Relaxed crystal structures

Sc4O5 (I4/m), relaxed in r2SCAN+rVV10:
{"group": "I4/m", "cell": {"a": 6.928, "c": 4.323}, "sites": [["Sc", "8h", 0.1057, 0.2915, 0], ["O", "2a", 0, 0, 0], ["O", "8h", 0.1855, 0.6017, 0]]}

ScNiSi (Pnma), relaxed in r2SCAN+rVV10:
{"group": "Pnma", "cell": {"a": 6.392, "b": 3.979, "c": 6.896}, "sites": [["Sc", "4c", 0.0074, 0.25, 0.2028], ["Ni", "4c", 0.3167, 0.25, 0.921], ["Si", "4c", 0.1988, 0.25, 0.5935]]}

Sc2Co3Si (P63/mmc), relaxed in r2SCAN+rVV10:
{"group": "P6_3/mmc", "cell": {"a": 4.898, "c": 7.918}, "sites": [["Sc", "4f", "1/3", "2/3", 0.0668], ["Co", "6h", 0.8281, 0.6562, 0.25], ["Si", "2a", 0, 0, 0]]}

Sc2Co3Si (P63/mmc), no spin, relaxed in r2SCAN+rVV10:
{"group": "P6_3/mmc", "cell": {"a": 4.968, "c": 7.402}, "sites": [["Sc", "4f", "1/3", "2/3", 0.061], ["Co", "6h", 0.8297, 0.6594, 0.25], ["Si", "2a", 0, 0, 0]]}

Sc3Ni6Zn2 (Im-3m), relaxed in r2SCAN+rVV10:
{"group": "Im-3m", "cell": {"a": 8.507}, "sites": [["Sc", "12e", 0.2933, 0, 0], ["Ni", "24h", 0, 0.3435, 0.3435], ["Zn", "8c", 0.25, 0.25, 0.25]]}
